Relaxed surfaces of Tb2Cu7Ga3 (P2/m)

Miller indices refer to the conventional cell with roughly a = 5.1 Å, b = 4.1 Å, c = 8.9 Å, beta = 90.9°. A slab's termination, or an adsorbate's site, needn't be the most stable one. Unless it was free, the lattice is the bulk crystal's, which may come from another functional.

A (001) slab (7 Cu, 3 Ga and 2 Tb atoms), relaxed in RPBE with the first 6 atoms held:
12
Lattice="4.205 0 0 0 5.1692 0 0 0 22.8631" pbc="T T F"
Cu 0 3.875 6.666
Ga 2.103 2.572 7.077
Cu 2.103 5.096 7.292
Cu 0 1.272 7.693
Tb 0 3.909 9.442
Ga 2.103 1.247 9.49
Cu 0 1.31 10.932
Cu 2.103 0.024 11.71
Cu 2.103 2.591 11.68
Cu 0 3.879 12.383
Tb 0 1.302 13.747
Ga 2.103 3.892 13.94

A (001) slab (7 Cu, 3 Ga and 2 Tb atoms), relaxed in RPBE with the first 6 atoms held:
12
Lattice="4.205 0 0 0 5.1692 0 0 0 22.8631" pbc="T T F"
Ga 2.103 3.892 6.423
Tb 0 1.291 6.605
Cu 0 3.87 7.975
Cu 2.103 0 8.681
Cu 2.103 2.585 8.681
Cu 0 1.316 9.4
Ga 2.103 1.297 10.9
Tb 0 3.897 10.87
Cu 0 1.272 12.658
Cu 2.103 5.095 13.062
Ga 2.103 2.574 13.312
Cu 0 3.874 13.665

A (001) slab with H added as an adsorbate (14 Cu, 6 Ga, 1 H and 4 Tb atoms), relaxed in RPBE with the first 12 atoms held:
25
Lattice="4.205 5.1692 0 -4.205 5.1692 0 0 0 22.8631" pbc="T T F"
Cu 0 3.875 6.666
Cu 0 9.045 6.666
Ga -2.103 7.741 7.077
Ga 2.103 7.741 7.077
Cu -2.103 5.096 7.292
Cu 2.103 5.096 7.292
Cu 0 1.272 7.693
Cu 0 6.442 7.693
Tb 0 3.909 9.442
Tb 0 9.078 9.442
Ga -2.103 6.416 9.49
Ga 2.103 6.416 9.49
Cu 0.008 1.309 10.989
Cu -0.008 6.478 10.989
Cu -2.103 2.61 11.567
Cu 2.103 5.188 11.646
Cu 2.103 2.593 11.707
Cu -2.103 5.174 11.719
Cu -0.002 3.873 12.43
Cu 0.002 9.042 12.43
Tb 0.229 1.287 13.865
Ga -2.103 3.637 13.875
Ga 2.103 4.063 13.889
Tb -0.229 6.456 13.865
H -2.103 6.339 15.014

A (001) slab with H added as an adsorbate (14 Cu, 6 Ga, 1 H and 4 Tb atoms), relaxed in RPBE with the first 12 atoms held:
25
Lattice="4.205 5.1692 0 -4.205 5.1692 0 0 0 22.8631" pbc="T T F"
Cu 0 3.875 6.666
Cu 0 9.045 6.666
Ga -2.103 7.741 7.077
Ga 2.103 7.741 7.077
Cu -2.103 5.096 7.292
Cu 2.103 5.096 7.292
Cu 0 1.272 7.693
Cu 0 6.442 7.693
Tb 0 3.909 9.442
Tb 0 9.078 9.442
Ga -2.103 6.416 9.49
Ga 2.103 6.416 9.49
Cu -0.003 1.297 10.96
Cu 0.003 6.467 10.96
Cu 2.103 2.624 11.605
Cu 2.103 5.138 11.63
Cu -2.103 5.185 11.708
Cu 2.103 7.721 11.719
Cu 0.013 3.875 12.413
Cu -0.013 9.044 12.413
Tb 0.131 1.317 13.791
Tb -0.131 6.486 13.791
Ga -2.103 3.853 13.921
Ga 2.103 4.066 13.983
H -2.103 7.459 14.669

A (001) slab with CH3 added as an adsorbate (1 C, 14 Cu, 6 Ga, 3 H and 4 Tb atoms), relaxed in RPBE with the first 12 atoms held:
28
Lattice="4.205 5.1692 0 -4.205 5.1692 0 0 0 22.8631" pbc="T T F"
Cu 0 3.875 6.666
Cu 0 9.045 6.666
Ga -2.103 7.741 7.077
Ga 2.103 7.741 7.077
Cu -2.103 5.096 7.292
Cu 2.103 5.096 7.292
Cu 0 1.272 7.693
Cu 0 6.442 7.693
Tb 0 3.909 9.442
Tb 0 9.078 9.442
Ga -2.103 6.416 9.49
Ga 2.103 6.416 9.49
Cu 0.017 1.31 11.016
Cu -0.009 6.48 11.009
Cu -2.097 2.63 11.517
Cu 2.107 5.187 11.611
Cu -2.098 7.759 11.749
Cu -2.098 5.186 11.762
Cu 0.004 3.878 12.437
Cu 0.011 9.046 12.436
Ga -2.093 3.523 13.843
Tb 0.284 1.287 13.923
Ga 2.113 4.162 13.864
Tb -0.294 6.456 13.907
C -2.187 6.374 15.804
H 1.506 2.096 16.225
H -2.731 5.481 16.18
H -1.24 6.339 16.384

A (001) slab with CH3 added as an adsorbate (1 C, 14 Cu, 6 Ga, 3 H and 4 Tb atoms), relaxed in RPBE with the first 12 atoms held:
28
Lattice="4.205 5.1692 0 -4.205 5.1692 0 0 0 22.8631" pbc="T T F"
Cu 0 3.875 6.666
Cu 0 9.045 6.666
Ga -2.103 7.741 7.077
Ga 2.103 7.741 7.077
Cu -2.103 5.096 7.292
Cu 2.103 5.096 7.292
Cu 0 1.272 7.693
Cu 0 6.442 7.693
Tb 0 3.909 9.442
Tb 0 9.078 9.442
Ga -2.103 6.416 9.49
Ga 2.103 6.416 9.49
Cu 0 1.311 10.907
Cu -0.001 6.473 11.026
Cu -2.085 2.59 11.648
Cu 2.085 2.589 11.652
Cu -2.123 5.195 11.693
Cu 2.123 5.195 11.692
Cu -0.001 3.918 12.388
Cu -0.001 9.006 12.39
Tb 0 1.298 13.714
Ga -2.103 3.871 13.854
Ga 2.102 3.872 13.855
Tb -0.009 6.459 14.065
C 0.005 6.395 16.45
H -0.294 5.411 16.85
H 1.002 6.624 16.866
H -0.693 7.144 16.868

A (001) slab (14 Cu, 6 Ga and 4 Tb atoms), relaxed in RPBE with the first 12 atoms held:
24
Lattice="4.205 5.1692 0 -4.205 5.1692 0 0 0 22.8631" pbc="T T F"
Cu 0 3.875 6.666
Cu 0 9.045 6.666
Ga -2.103 7.741 7.077
Ga 2.103 7.741 7.077
Cu -2.103 5.096 7.292
Cu 2.103 5.096 7.292
Cu 0 1.272 7.693
Cu 0 6.442 7.693
Tb 0 3.909 9.442
Tb 0 9.078 9.442
Ga -2.103 6.416 9.49
Ga 2.103 6.416 9.49
Cu 0.001 1.312 10.926
Cu 0 6.481 10.926
Cu -2.102 2.596 11.668
Cu 2.103 2.593 11.677
Cu -2.102 5.2 11.714
Cu 2.103 5.199 11.708
Cu 0.001 3.887 12.385
Cu 0.001 9.056 12.385
Tb -0.001 1.309 13.742
Tb 0.002 6.478 13.742
Ga -2.101 3.88 13.924
Ga 2.103 3.889 13.925
